Relaxed structures: Pt3BiSb2

In Pt3BiSb2, every Bi atom was replaced by Zn, Sn or Pb. Each began in the structure of Pt3BiSb2, and the atoms and the lattice relaxed within its symmetry.

Pt3BiSb2 (Cmcm), relaxed in PBEsol (our DFT code):
{"group": "Cmcm", "cell": {"a": 12.702, "b": 7.32, "c": 5.484}, "sites": [["Bi", "4c", 0, 0.3416, 0.75], ["Pt", "4a", 0, 0, 0], ["Pt", "8e", 0.1802, 0.5, 0], ["Sb", "8g", 0.1625, 0.1721, 0.25]]}

Pt3BiSb2 (Cmcm), relaxed in SOGGA11 (VASP):
{"group": "Cmcm", "cell": {"a": 12.725, "b": 7.348, "c": 5.491}, "sites": [["Bi", "4c", 0, 0.3397, 0.25], ["Pt", "4a", 0, 0, 0], ["Pt", "8e", 0.1776, 0.5, 0], ["Sb", "8g", 0.1633, 0.1709, 0.75]]}

Pt3BiSb2 (Cmcm), relaxed in HSE06 (our DFT code):
{"group": "Cmcm", "cell": {"a": 12.689, "b": 7.312, "c": 5.516}, "sites": [["Bi", "4c", 0, 0.3416, 0.75], ["Pt", "4a", 0, 0, 0], ["Pt", "8e", 0.1806, 0.5, 0], ["Sb", "8g", 0.1625, 0.1722, 0.25]]}

Pt3ZnSb2 (Cmcm), relaxed in PBEsol (our DFT code):
{"group": "Cmcm", "cell": {"a": 12.017, "b": 6.978, "c": 5.46}, "sites": [["Pt", "4a", 0, 0, 0], ["Pt", "8e", 0.161, 0.5, 0], ["Sb", "8g", 0.1653, 0.169, 0.75], ["Zn", "4c", 0, 0.3361, 0.25]]}

Pt3ZnSb2 (Cmcm), relaxed in SOGGA11 (VASP):
{"group": "Cmcm", "cell": {"a": 12.196, "b": 7.032, "c": 5.46}, "sites": [["Pt", "4a", 0, 0, 0], ["Pt", "8e", 0.1654, 0.5, 0], ["Sb", "8g", 0.1643, 0.1693, 0.25], ["Zn", "4c", 0, 0.3399, 0.75]]}

Pt3ZnSb2 (Cmcm), relaxed in HSE06 (our DFT code):
{"group": "Cmcm", "cell": {"a": 12.178, "b": 6.943, "c": 5.481}, "sites": [["Pt", "4a", 0, 0, 0], ["Pt", "8e", 0.166, 0.5, 0], ["Sb", "8g", 0.1632, 0.169, 0.25], ["Zn", "4c", 0, 0.3484, 0.75]]}

Pt3SnSb2 (Cmcm), relaxed in PBEsol (our DFT code):
{"group": "Cmcm", "cell": {"a": 12.471, "b": 7.17, "c": 5.464}, "sites": [["Pt", "4a", 0, 0, 0], ["Pt", "8e", 0.1682, 0.5, 0], ["Sb", "8g", 0.1649, 0.1678, 0.25], ["Sn", "4c", 0, 0.3372, 0.75]]}

Pt3SnSb2 (Cmcm), relaxed in SOGGA11 (VASP):
{"group": "Cmcm", "cell": {"a": 12.552, "b": 7.21, "c": 5.464}, "sites": [["Pt", "4a", 0, 0, 0], ["Pt", "8e", 0.169, 0.5, 0], ["Sb", "8g", 0.1647, 0.1678, 0.25], ["Sn", "4c", 0, 0.338, 0.75]]}

Pt3SnSb2 (Cmcm), relaxed in HSE06 (our DFT code):
{"group": "Cmcm", "cell": {"a": 12.497, "b": 7.15, "c": 5.474}, "sites": [["Pt", "4a", 0, 0, 0], ["Pt", "8e", 0.1687, 0.5, 0], ["Sb", "8g", 0.1643, 0.1676, 0.25], ["Sn", "4c", 0, 0.3393, 0.75]]}

Pt3PbSb2 (Cmcm), relaxed in PBEsol (our DFT code):
{"group": "Cmcm", "cell": {"a": 12.619, "b": 7.284, "c": 5.476}, "sites": [["Pb", "4c", 0, 0.3413, 0.75], ["Pt", "4a", 0, 0, 0], ["Pt", "8e", 0.1781, 0.5, 0], ["Sb", "8g", 0.1627, 0.171, 0.25]]}

Pt3PbSb2 (Cmcm), relaxed in SOGGA11 (VASP):
{"group": "Cmcm", "cell": {"a": 12.659, "b": 7.303, "c": 5.487}, "sites": [["Pb", "4c", 0, 0.3405, 0.75], ["Pt", "4a", 0, 0, 0], ["Pt", "8e", 0.1768, 0.5, 0], ["Sb", "8g", 0.1631, 0.1703, 0.25]]}

Pt3PbSb2 (Cmcm), relaxed in HSE06 (our DFT code):
{"group": "Cmcm", "cell": {"a": 12.604, "b": 7.264, "c": 5.507}, "sites": [["Pb", "4c", 0, 0.3419, 0.75], ["Pt", "4a", 0, 0, 0], ["Pt", "8e", 0.1783, 0.5, 0], ["Sb", "8g", 0.1626, 0.1708, 0.25]]}

Pt3ZnSb2 (Cmcm), held on the lattice of Pt3BiSb2, relaxed in r2SCAN (our DFT code):
{"group": "Cmcm", "cell": {"a": 12.751, "b": 7.343, "c": 5.535}, "sites": [["Pt", "4a", 0, 0, 0], ["Pt", "8e", 0.1671, 0.5, 0], ["Sb", "8g", 0.161, 0.1711, 0.25], ["Zn", "4c", 0, 0.376, 0.75]]}

Pt3ZnSb2 (Cmcm), held on the lattice of Pt3BiSb2, relaxed in PBEsol (our DFT code):
{"group": "Cmcm", "cell": {"a": 12.702, "b": 7.32, "c": 5.484}, "sites": [["Pt", "4a", 0, 0, 0], ["Pt", "8e", 0.167, 0.5, 0], ["Sb", "8g", 0.162, 0.1705, 0.25], ["Zn", "4c", 0, 0.3636, 0.75]]}

Pt3ZnSb2 (Cmcm), held on the lattice of Pt3BiSb2, relaxed in SOGGA11 (VASP):
{"group": "Cmcm", "cell": {"a": 12.725, "b": 7.348, "c": 5.491}, "sites": [["Pt", "4a", 0, 0, 0], ["Pt", "8e", 0.1701, 0.5, 0], ["Sb", "8g", 0.1623, 0.1717, 0.75], ["Zn", "4c", 0, 0.3501, 0.25]]}

Pt3ZnSb2 (Cmcm), held on the lattice of Pt3BiSb2, relaxed in HSE06 (our DFT code):
{"group": "Cmcm", "cell": {"a": 12.689, "b": 7.312, "c": 5.515}, "sites": [["Pt", "4a", 0, 0, 0], ["Pt", "8e", 0.1701, 0.5, 0], ["Sb", "8g", 0.161, 0.1722, 0.25], ["Zn", "4c", 0, 0.3697, 0.75]]}
